Relaxed structures: Cmcm ZrSi2(010) on P3121 GeO2(10-11)

8 cells of ZrSi2(010) on 3 of GeO2(10-11), with [10-1] along [1-10-1]; the film is strained by +0.4% and −3.4% in the plane and +1.3% along its normal. The learned potential PET-MAD placed the film on the substrate, for up to three pairs of terminations. DFT then relaxed up to 6 Å on each side of the interface, with the rest of the substrate held and the rest of the film rigid, and the same atoms of each slab alone.

The interface (54 Ge, 108 O, 64 Si and 32 Zr atoms), relaxed in r2SCAN+rVV10:
258
Lattice="-7.3912 -7.081 0 7.3912 -7.081 0 0 0 48" pbc="T T F"
O 1.524 -12.235 7.028
O -0.94 -5.154 7.028
O 3.988 -5.154 7.028
O -0.445 -10.129 7.737
O -2.909 -3.048 7.737
O 2.019 -3.048 7.737
Ge 0.605 -11.501 8.179
Ge -1.859 -4.419 8.179
Ge 3.069 -4.419 8.179
O -2.608 -8.377 8.324
O 2.32 -8.377 8.324
O -0.144 -1.296 8.324
Ge -1.002 -8.905 8.775
Ge 3.925 -8.905 8.775
Ge 1.462 -1.824 8.775
O -5.106 -7.354 8.873
O -0.179 -7.354 8.873
O 4.749 -7.354 8.873
Ge -3.435 -7.1 9.127
Ge 1.492 -7.1 9.127
Ge 6.42 -7.1 9.127
O -0.537 -12.542 9.184
O -3 -5.461 9.184
O 1.927 -5.461 9.184
O 1.402 -10.815 9.664
O -1.062 -3.733 9.664
O 3.866 -3.734 9.664
O -1.032 -9.365 10.485
O 3.895 -9.365 10.485
O 1.431 -2.284 10.485
O -3.124 -7.446 11.081
O 1.803 -7.446 11.081
O 6.731 -7.446 11.081
Ge 1.156 -11.416 11.257
Ge -1.308 -4.335 11.257
Ge 3.62 -4.335 11.257
O -5.387 -5.863 11.557
O -0.46 -5.863 11.557
O 4.468 -5.863 11.557
Ge -2.12 -8.883 11.719
Ge 2.807 -8.883 11.719
Ge 0.343 -1.802 11.719
O -0.425 -11.698 11.944
O -2.889 -4.617 11.944
O 2.039 -4.617 11.944
Ge -3.773 -6.081 12.146
Ge 1.154 -6.081 12.146
Ge 6.082 -6.081 12.146
O -3.201 -10.109 12.289
O 1.726 -10.109 12.289
O -0.737 -3.028 12.289
O -1.168 -8.378 13.076
O 3.76 -8.378 13.076
O 1.296 -1.297 13.076
O -3.632 -6.617 13.787
O 1.296 -6.617 13.787
O 6.223 -6.617 13.787
O 1.726 -11.968 14.574
O -0.737 -4.887 14.574
O 4.19 -4.887 14.574
Ge -1.364 -8.863 14.749
Ge 3.564 -8.863 14.749
Ge 1.1 -1.782 14.749
O -0.559 -10.393 15.039
O -3.022 -3.312 15.039
O 1.905 -3.312 15.039
Ge -4.664 -6.212 15.134
Ge 0.264 -6.212 15.134
Ge 5.191 -6.212 15.134
O -3.022 -9.112 15.23
O 1.905 -9.112 15.23
O -0.559 -2.031 15.23
Ge 1.1 -10.642 15.52
Ge -1.364 -3.561 15.52
Ge 3.564 -3.561 15.52
O -5.665 -7.537 15.695
O -0.737 -7.537 15.695
O 4.19 -7.537 15.695
O -1.168 -12.887 16.482
O -3.632 -5.806 16.482
O 1.296 -5.806 16.482
O 1.296 -11.127 17.193
O -1.168 -4.046 17.193
O 3.76 -4.046 17.193
O -0.737 -9.396 17.98
O 4.19 -9.396 17.98
O 1.726 -2.315 17.98
Ge -3.827 -6.292 18.154
Ge 1.1 -6.292 18.154
Ge 6.027 -6.292 18.154
O -3.022 -7.822 18.444
O 1.905 -7.822 18.444
O -0.559 -0.74 18.444
Ge 0.264 -10.721 18.54
Ge -2.2 -3.64 18.54
Ge 2.727 -3.64 18.54
O -5.486 -6.54 18.636
O -0.559 -6.54 18.636
O 4.369 -6.54 18.636
Ge -6.291 -8.07 18.925
Ge -1.364 -8.07 18.925
Ge 3.564 -8.07 18.925
O -0.737 -12.047 19.1
O -3.201 -4.966 19.1
O 1.726 -4.966 19.1
O -3.632 -10.316 19.887
O 1.296 -10.316 19.887
O -1.168 -3.235 19.887
O -1.168 -8.555 20.598
O 3.76 -8.555 20.598
O 1.296 -1.474 20.598
O 6.621 -6.817 21.32
O -3.097 -6.831 21.358
O 1.736 -6.843 21.494
Ge 1.107 -10.836 21.55
Ge -1.358 -3.713 21.565
Ge 3.544 -3.718 21.554
O -5.458 -5.288 21.733
O 4.347 -5.247 21.817
O -0.569 -5.253 21.851
Ge 0.237 -1.037 21.913
Ge -2.175 -8.191 21.97
Ge 2.749 -8.187 21.968
O -3.022 -3.97 22.019
O 1.885 -3.977 22.008
O -0.539 -11.088 22.076
Ge -3.809 -5.516 22.242
Ge -1.397 -12.602 22.308
Ge 1.085 -5.483 22.36
O -3.247 -9.464 22.485
O 1.758 -9.521 22.482
O -0.725 -2.379 22.488
O 3.847 -7.82 23.294
O -6.204 -7.626 23.291
O -1.128 -7.965 23.361
O -3.676 -6.07 23.898
O 6.112 -6.109 23.944
O 1.134 -5.843 24.077
O 1.646 -11.353 24.612
O -1.154 -4.144 24.655
O -3.032 -11.233 24.783
Ge 1.068 -1.226 24.899
Ge -1.449 -8.428 25.029
Ge 3.517 -8.148 24.972
O 1.88 -2.748 24.973
O 1.818 -8.454 25.176
Ge -4.747 -5.585 25.178
Ge -0.129 -5.44 25.209
Ge 5.303 -5.486 25.364
O -3.114 -8.518 25.488
O -0.566 -1.268 25.583
O -0.499 -9.765 25.726
O 4.245 -9.582 25.712
Ge -3.968 -10.127 25.926
Ge 1.343 -10.056 25.863
O -5.588 -7.005 25.913
O -0.836 -6.983 25.881
O 4.104 -6.773 25.969
Ge -1.381 -2.906 26.02
O -0.8 -12.453 26.55
O -3.778 -5.249 26.596
O 0.412 -5.099 26.829
Zr -0.383 -10.613 28.03
Zr 3.47 -10.623 28.02
Zr -3.958 -6.911 28.048
Zr 7.088 -6.938 27.982
Zr -0.182 -6.835 28.078
Zr 3.529 -6.976 28.277
Zr -0.192 -3.572 28.352
Zr 3.48 -3.443 28.558
Si 1.595 -8.743 28.692
Si 1.589 -1.675 28.746
Si -2.061 -8.705 28.793
Si 5.324 -8.793 28.905
Si 1.538 -12.31 28.952
Si -2.1 -5.241 29.054
Si 1.728 -5.246 29.103
Si 5.288 -5.231 29.066
Si 1.595 -10.471 30.358
Si -5.791 -7.046 30.415
Si -2.044 -10.48 30.543
Si 1.651 -7.07 30.497
Si -2.067 -7.034 30.514
Si 5.317 -7.033 30.546
Si -2.08 -3.449 30.555
Si 1.632 -3.396 30.577
Zr -0.204 -12.31 31.334
Zr -3.951 -5.231 31.305
Zr -0.212 -8.758 31.35
Zr 3.468 -8.791 31.351
Zr -3.915 -8.738 31.372
Zr -0.227 -5.242 31.351
Zr 3.49 -5.239 31.381
Zr -0.232 -1.684 31.359
Si 1.627 -12.311 33.5
Si -0.223 -10.54 33.524
Si 3.473 -10.54 33.524
Si -2.069 -8.771 33.5
Si 1.627 -8.771 33.5
Si 5.322 -8.771 33.5
Si -3.919 -7 33.524
Si -0.223 -7 33.524
Si 3.473 -7 33.524
Si 7.168 -7 33.524
Si -2.069 -5.23 33.5
Si 1.627 -5.23 33.5
Si 5.322 -5.23 33.5
Si -0.223 -3.459 33.524
Si 3.473 -3.459 33.524
Si 1.627 -1.69 33.5
Zr -2.071 -10.54 35.669
Zr 1.625 -10.54 35.669
Zr -5.766 -6.999 35.669
Zr -2.071 -6.999 35.669
Zr 1.625 -6.999 35.669
Zr 5.321 -6.999 35.669
Zr -2.071 -3.459 35.669
Zr 1.625 -3.459 35.669
Si -0.223 -12.31 36.482
Si -3.918 -8.769 36.482
Si -0.222 -8.769 36.482
Si 3.473 -8.769 36.482
Si -3.918 -5.229 36.482
Si -0.223 -5.229 36.482
Si 3.473 -5.229 36.482
Si -0.223 -1.688 36.482
Si -0.224 -10.537 38.062
Si 3.472 -10.538 38.062
Si -3.919 -6.997 38.062
Si -0.224 -6.997 38.062
Si 3.472 -6.997 38.062
Si 7.168 -6.997 38.062
Si -0.223 -3.456 38.062
Si 3.472 -3.456 38.062
Zr 1.625 -12.309 38.804
Zr -2.071 -8.768 38.804
Zr 1.625 -8.768 38.804
Zr 5.321 -8.768 38.804
Zr -2.071 -5.228 38.804
Zr 1.625 -5.228 38.804
Zr 5.321 -5.228 38.804
Zr 1.625 -1.687 38.804
Si -0.224 -12.311 40.989
Si -2.067 -10.536 41.014
Si 1.629 -10.536 41.014
Si -3.92 -8.771 40.989
Si -0.224 -8.771 40.989
Si 3.472 -8.771 40.989
Si -5.763 -6.995 41.014
Si -2.067 -6.995 41.014
Si 1.628 -6.995 41.014
Si 5.324 -6.995 41.014
Si -3.92 -5.23 40.989
Si -0.224 -5.23 40.989
Si 3.472 -5.23 40.989
Si -2.067 -3.454 41.014
Si 1.629 -3.455 41.014
Si -0.224 -1.69 40.989

The strained slab of Cmcm ZrSi2(010) alone (64 Si and 32 Zr atoms), relaxed in r2SCAN+rVV10:
96
Lattice="-7.3912 -7.081 0 7.3912 -7.081 0 0 0 25.92" pbc="T T F"
Zr -0.189 -10.577 6.645
Zr 3.507 -10.577 6.645
Zr -3.885 -7.036 6.645
Zr -0.188 -7.036 6.645
Zr 3.507 -7.036 6.646
Zr 7.202 -7.036 6.645
Zr -0.189 -3.496 6.645
Zr 3.506 -3.495 6.645
Si 1.659 -12.347 6.978
Si -2.037 -8.806 6.971
Si 1.659 -8.807 6.972
Si 5.354 -8.806 6.984
Si -2.037 -5.266 6.971
Si 1.659 -5.266 6.981
Si 5.354 -5.265 6.971
Si 1.658 -1.725 6.969
Si -2.036 -10.577 8.702
Si 1.66 -10.577 8.704
Si -5.732 -7.038 8.704
Si -2.036 -7.037 8.702
Si 1.66 -7.038 8.705
Si 5.355 -7.034 8.705
Si -2.036 -3.499 8.705
Si 1.659 -3.494 8.704
Zr -0.187 -12.347 9.612
Zr -3.883 -8.807 9.612
Zr -0.188 -8.807 9.612
Zr 3.509 -8.808 9.612
Zr -3.884 -5.268 9.612
Zr -0.187 -5.267 9.612
Zr 3.507 -5.266 9.612
Zr -0.189 -1.726 9.612
Si 1.662 -12.349 11.748
Si -2.034 -8.808 11.748
Si 1.662 -8.808 11.748
Si 5.357 -8.808 11.748
Si -2.034 -5.268 11.748
Si 1.662 -5.268 11.748
Si 5.357 -5.268 11.748
Si 1.662 -1.727 11.748
Si -0.188 -10.578 11.772
Si 3.507 -10.578 11.772
Si -3.884 -7.038 11.772
Si -0.188 -7.038 11.772
Si 3.507 -7.038 11.772
Si 7.203 -7.038 11.772
Si -0.188 -3.497 11.772
Si 3.507 -3.497 11.772
Zr -2.036 -10.578 13.916
Zr 1.66 -10.578 13.916
Zr -5.731 -7.037 13.916
Zr -2.036 -7.037 13.916
Zr 1.66 -7.037 13.916
Zr 5.355 -7.037 13.916
Zr -2.036 -3.496 13.916
Zr 1.66 -3.496 13.916
Si -0.188 -12.347 14.73
Si -3.883 -8.807 14.73
Si -0.188 -8.807 14.73
Si 3.508 -8.807 14.73
Si -3.883 -5.266 14.73
Si -0.188 -5.266 14.73
Si 3.508 -5.266 14.73
Si -0.188 -1.726 14.73
Si -0.189 -10.575 16.31
Si 3.507 -10.575 16.31
Si -3.884 -7.035 16.31
Si -0.189 -7.035 16.31
Si 3.507 -7.035 16.31
Si 7.202 -7.035 16.31
Si -0.189 -3.494 16.31
Si 3.507 -3.494 16.31
Zr 1.66 -12.346 17.052
Zr -2.036 -8.806 17.052
Zr 1.66 -8.806 17.052
Zr 5.356 -8.806 17.052
Zr -2.036 -5.265 17.052
Zr 1.66 -5.265 17.052
Zr 5.356 -5.265 17.052
Zr 1.66 -1.725 17.052
Si -0.189 -12.349 19.237
Si -3.885 -8.808 19.237
Si -0.189 -8.808 19.237
Si 3.506 -8.808 19.237
Si -3.885 -5.268 19.237
Si -0.189 -5.268 19.237
Si 3.506 -5.268 19.237
Si -0.189 -1.727 19.237
Si -2.032 -10.573 19.262
Si 1.663 -10.573 19.262
Si -5.728 -7.033 19.262
Si -2.032 -7.033 19.262
Si 1.663 -7.033 19.262
Si 5.359 -7.033 19.262
Si -2.032 -3.492 19.262
Si 1.663 -3.492 19.262

The interface (54 Ge, 108 O, 64 Si and 32 Zr atoms), relaxed in r2SCAN+rVV10:
258
Lattice="-7.3912 -7.081 0 7.3912 -7.081 0 0 0 48" pbc="T T F"
O 1.524 -12.235 6.789
O -0.94 -5.154 6.789
O 3.988 -5.154 6.789
O -0.445 -10.129 7.498
O -2.909 -3.048 7.498
O 2.019 -3.048 7.498
Ge 0.605 -11.501 7.939
Ge -1.859 -4.419 7.939
Ge 3.069 -4.419 7.939
O -2.608 -8.377 8.084
O 2.32 -8.377 8.084
O -0.144 -1.296 8.084
Ge -1.002 -8.905 8.536
Ge 3.925 -8.905 8.536
Ge 1.462 -1.824 8.536
O -5.106 -7.354 8.634
O -0.179 -7.354 8.634
O 4.749 -7.354 8.634
O -0.537 -12.542 8.945
Ge -3.435 -7.1 8.888
Ge 1.492 -7.1 8.888
Ge 6.42 -7.1 8.888
O -3 -5.461 8.945
O 1.927 -5.461 8.945
O 1.402 -10.815 9.425
O -1.062 -3.733 9.425
O 3.866 -3.734 9.425
O -1.032 -9.365 10.246
O 3.895 -9.365 10.246
O 1.431 -2.284 10.246
O -3.124 -7.446 10.842
O 1.803 -7.446 10.842
O 6.731 -7.446 10.842
Ge 1.156 -11.416 11.018
Ge -1.308 -4.335 11.018
Ge 3.62 -4.335 11.018
O -5.387 -5.863 11.317
O -0.46 -5.863 11.317
O 4.468 -5.863 11.317
Ge -2.12 -8.883 11.48
Ge 2.807 -8.883 11.48
Ge 0.343 -1.802 11.48
O -0.425 -11.698 11.704
O -2.889 -4.617 11.704
O 2.039 -4.617 11.704
Ge -3.773 -6.081 11.906
Ge 1.154 -6.081 11.906
Ge 6.082 -6.081 11.906
O -3.201 -10.109 12.05
O 1.726 -10.109 12.05
O -0.737 -3.028 12.05
O -1.168 -8.378 12.837
O 3.76 -8.378 12.837
O 1.296 -1.297 12.837
O -3.632 -6.617 13.548
O 1.296 -6.617 13.548
O 6.223 -6.617 13.548
O 1.726 -11.968 14.335
O -0.737 -4.887 14.335
O 4.19 -4.887 14.335
Ge -1.364 -8.863 14.51
Ge 3.564 -8.863 14.51
Ge 1.1 -1.782 14.51
O -0.559 -10.393 14.799
O -3.022 -3.312 14.799
O 1.905 -3.312 14.799
Ge -4.664 -6.212 14.895
Ge 0.264 -6.212 14.895
Ge 5.191 -6.212 14.895
O -3.022 -9.112 14.991
O 1.905 -9.112 14.991
O -0.559 -2.031 14.991
Ge 1.1 -10.642 15.28
Ge -1.364 -3.561 15.28
Ge 3.564 -3.561 15.28
O -5.665 -7.537 15.455
O -0.737 -7.537 15.455
O 4.19 -7.537 15.455
O -1.168 -12.887 16.242
O -3.632 -5.806 16.242
O 1.296 -5.806 16.242
O 1.296 -11.127 16.953
O -1.168 -4.046 16.953
O 3.76 -4.046 16.953
O -0.737 -9.396 17.74
O 4.19 -9.396 17.74
O 1.726 -2.315 17.74
Ge -3.827 -6.292 17.915
Ge 1.1 -6.292 17.915
Ge 6.027 -6.292 17.915
O -3.022 -7.822 18.205
O 1.905 -7.822 18.205
O -0.559 -0.74 18.205
Ge 0.264 -10.721 18.3
Ge -2.2 -3.64 18.3
Ge 2.727 -3.64 18.3
O -5.486 -6.54 18.396
O -0.559 -6.54 18.396
O 4.369 -6.54 18.396
Ge -6.291 -8.07 18.686
Ge -1.364 -8.07 18.686
Ge 3.564 -8.07 18.686
O -0.737 -12.047 18.861
O -3.201 -4.966 18.861
O 1.726 -4.966 18.861
O -3.632 -10.316 19.648
O 1.296 -10.316 19.648
O -1.168 -3.235 19.648
O -1.168 -8.555 20.359
O 3.76 -8.555 20.359
O 1.296 -1.474 20.359
O 1.664 -6.81 21.105
O -3.225 -6.825 21.176
Ge 1.105 -10.812 21.321
O 6.761 -6.832 21.269
Ge -1.373 -3.694 21.326
Ge 3.594 -3.74 21.318
Ge 2.678 -8.125 21.649
O 4.415 -5.258 21.61
O -0.578 -5.221 21.623
O 1.908 -12.332 21.667
Ge -2.203 -8.148 21.694
O -0.545 -11.063 21.809
O -3.03 -3.969 21.791
O 1.93 -3.979 21.777
Ge 0.351 -1.101 21.803
Ge -3.82 -5.49 22.129
Ge 1.081 -5.481 22.076
Ge -1.335 -12.587 22.152
O -3.168 -9.493 22.245
O 1.743 -9.479 22.231
O -0.694 -2.416 22.288
O 3.756 -7.667 22.925
O -1.086 -7.73 22.962
O -6.078 -7.883 23.26
O 1.278 -5.925 23.746
O -3.632 -6.01 23.795
O 6.204 -5.949 23.841
Ge 3.554 -8.347 24.518
Ge -1.291 -8.317 24.592
O 4.492 -9.808 24.654
O 4.072 -4.273 24.712
O 1.825 -11.348 24.779
O -0.519 -9.853 24.905
O -2.989 -8.48 24.935
O 1.882 -8.53 24.912
O -0.659 -4.235 24.935
Ge 1.125 -1.241 24.963
Ge 5.058 -5.646 25.119
Ge 0.321 -5.653 25.172
Ge -4.519 -5.564 25.221
O 2.066 -2.583 25.541
O -0.66 -7.053 25.638
O 4.117 -7.063 25.559
O -0.493 -1.451 25.556
Ge 1.109 -9.954 25.654
Ge -3.564 -9.94 25.793
Ge -1.536 -2.935 25.792
O -5.678 -6.826 25.899
O 1.428 -5.543 26.515
O -3.375 -5.359 26.546
O -1.53 -12.625 26.684
Si -2.554 -6.237 27.846
Si -6.078 -6.463 27.856
Si -2.525 -9.908 28.005
Si 1.263 -9.836 27.997
Si 1.3 -6.273 28.034
Si 5.054 -6.275 28.04
Si -2.347 -2.83 28.056
Zr -0.546 -11.646 28.838
Zr -0.64 -8.066 28.779
Zr 3.174 -8.097 28.835
Si 1.276 -2.832 28.782
Zr -4.299 -4.572 28.859
Zr -0.557 -1.026 28.934
Zr -4.256 -8.103 28.978
Zr -0.616 -4.604 28.989
Zr 3.154 -4.589 29.023
Si -2.39 -11.646 31.043
Si 1.274 -11.638 31.013
Si -0.568 -9.858 31.021
Si 3.12 -9.868 31.04
Si -2.402 -8.085 31.026
Si 1.273 -8.093 30.993
Si 4.97 -8.09 31.029
Si -2.441 -4.568 31.041
Si -0.568 -13.395 31.056
Si -4.253 -9.862 31.108
Si -6.113 -8.09 31.065
Si -0.577 -6.355 31.075
Si 3.134 -6.355 31.09
Si -4.265 -6.311 31.07
Si 1.272 -4.572 31.073
Si -0.575 -2.79 31.095
Zr -2.417 -9.87 33.235
Zr 1.278 -9.87 33.235
Zr -6.113 -6.329 33.235
Zr -2.417 -6.329 33.235
Zr 1.278 -6.329 33.235
Zr 4.974 -6.329 33.235
Zr -2.417 -2.789 33.235
Zr 1.278 -2.789 33.235
Si -0.569 -11.64 34.049
Si -4.265 -8.099 34.049
Si -0.569 -8.099 34.049
Si 3.126 -8.099 34.049
Si -4.265 -4.559 34.049
Si -0.569 -4.559 34.049
Si 3.126 -4.559 34.049
Si -0.569 -1.018 34.049
Si -0.568 -13.41 35.609
Si -4.263 -9.87 35.609
Si -0.568 -9.87 35.609
Si 3.128 -9.87 35.609
Si -4.263 -6.329 35.609
Si -0.568 -6.329 35.609
Si 3.128 -6.329 35.609
Si -0.568 -2.789 35.609
Zr -2.416 -11.64 36.425
Zr 1.279 -11.64 36.425
Zr -6.112 -8.099 36.425
Zr -2.416 -8.099 36.425
Zr 1.279 -8.099 36.425
Zr 4.975 -8.099 36.425
Zr -2.416 -4.559 36.425
Zr 1.279 -4.559 36.425
Si -0.567 -11.638 38.561
Si -2.416 -9.87 38.598
Si 1.279 -9.87 38.598
Si -4.263 -8.097 38.561
Si -0.567 -8.097 38.561
Si 3.128 -8.097 38.561
Si -6.112 -6.329 38.598
Si -2.416 -6.329 38.598
Si 1.279 -6.329 38.598
Si 4.975 -6.329 38.598
Si -4.263 -4.557 38.561
Si -0.568 -4.557 38.561
Si 3.128 -4.557 38.561
Si -2.416 -2.788 38.598
Si 1.279 -2.789 38.598
Si -0.568 -1.016 38.561
Zr -0.57 -13.409 40.699
Zr -4.265 -9.868 40.699
Zr -0.57 -9.868 40.699
Zr 3.126 -9.868 40.699
Zr -4.265 -6.328 40.699
Zr -0.57 -6.328 40.699
Zr 3.126 -6.328 40.699
Zr -0.57 -2.787 40.699
Si -2.417 -11.64 41.346
Si 1.279 -11.64 41.346
Si -6.113 -8.099 41.346
Si -2.417 -8.099 41.346
Si 1.279 -8.099 41.346
Si 4.974 -8.099 41.346
Si -2.417 -4.559 41.346
Si 1.279 -4.559 41.346

The strained slab of Cmcm ZrSi2(010) alone (64 Si and 32 Zr atoms), relaxed in r2SCAN+rVV10:
96
Lattice="-7.3912 -7.081 0 7.3912 -7.081 0 0 0 26.88" pbc="T T F"
Si -2.605 -10.115 6.889
Si 1.09 -10.115 6.889
Si -6.301 -6.575 6.889
Si -2.605 -6.575 6.889
Si 1.09 -6.575 6.889
Si 4.786 -6.575 6.889
Si -2.605 -3.034 6.889
Si 1.09 -3.034 6.889
Zr -0.757 -11.886 7.53
Zr -4.453 -8.345 7.53
Zr -0.757 -8.345 7.53
Zr 2.938 -8.345 7.53
Zr -4.453 -4.805 7.53
Zr -0.757 -4.805 7.53
Zr 2.938 -4.805 7.53
Zr -0.757 -1.264 7.53
Si 1.09 -11.885 9.67
Si -0.758 -10.116 9.697
Si 2.938 -10.116 9.697
Si -2.606 -8.345 9.67
Si 1.09 -8.345 9.67
Si 4.786 -8.345 9.67
Si -4.453 -6.575 9.697
Si -0.758 -6.575 9.697
Si 2.938 -6.575 9.697
Si 6.633 -6.575 9.697
Si -2.606 -4.804 9.67
Si 1.09 -4.804 9.67
Si 4.786 -4.804 9.67
Si -0.758 -3.035 9.697
Si 2.938 -3.035 9.697
Si 1.09 -1.264 9.67
Zr -2.605 -10.115 11.845
Zr 1.09 -10.115 11.845
Zr -6.301 -6.574 11.845
Zr -2.605 -6.574 11.845
Zr 1.09 -6.574 11.845
Zr 4.786 -6.575 11.845
Zr -2.605 -3.034 11.845
Zr 1.09 -3.034 11.845
Si -0.757 -11.885 12.658
Si -4.453 -8.344 12.658
Si -0.757 -8.344 12.658
Si 2.938 -8.344 12.658
Si -4.453 -4.804 12.658
Si -0.757 -4.804 12.658
Si 2.938 -4.804 12.658
Si -0.757 -1.263 12.658
Si -0.756 -10.115 14.218
Si 2.94 -10.115 14.218
Si -4.451 -6.575 14.218
Si -0.756 -6.575 14.218
Si 2.94 -6.575 14.218
Si 6.635 -6.575 14.218
Si -0.756 -3.034 14.218
Si 2.94 -3.034 14.218
Zr 1.091 -11.885 15.034
Zr -2.604 -8.345 15.034
Zr 1.091 -8.345 15.034
Zr 4.787 -8.345 15.034
Zr -2.604 -4.804 15.034
Zr 1.091 -4.804 15.034
Zr 4.787 -4.804 15.034
Zr 1.091 -1.264 15.034
Si -0.756 -11.883 17.17
Si -2.604 -10.115 17.207
Si 1.091 -10.115 17.207
Si -4.451 -8.342 17.17
Si -0.756 -8.342 17.17
Si 2.94 -8.343 17.17
Si -6.3 -6.574 17.207
Si -2.604 -6.574 17.207
Si 1.091 -6.574 17.207
Si 4.787 -6.574 17.207
Si -4.451 -4.802 17.17
Si -0.756 -4.802 17.17
Si 2.94 -4.802 17.17
Si -2.604 -3.034 17.207
Si 1.091 -3.034 17.207
Si -0.756 -1.262 17.17
Zr -0.758 -10.114 19.308
Zr 2.938 -10.114 19.308
Zr -4.453 -6.573 19.308
Zr -0.758 -6.573 19.308
Zr 2.938 -6.573 19.308
Zr 6.633 -6.573 19.308
Zr -0.758 -3.033 19.308
Zr 2.938 -3.033 19.308
Si 1.09 -11.885 19.956
Si -2.605 -8.344 19.956
Si 1.09 -8.344 19.956
Si 4.786 -8.344 19.956
Si -2.605 -4.804 19.956
Si 1.091 -4.804 19.956
Si 4.786 -4.804 19.956
Si 1.091 -1.263 19.956
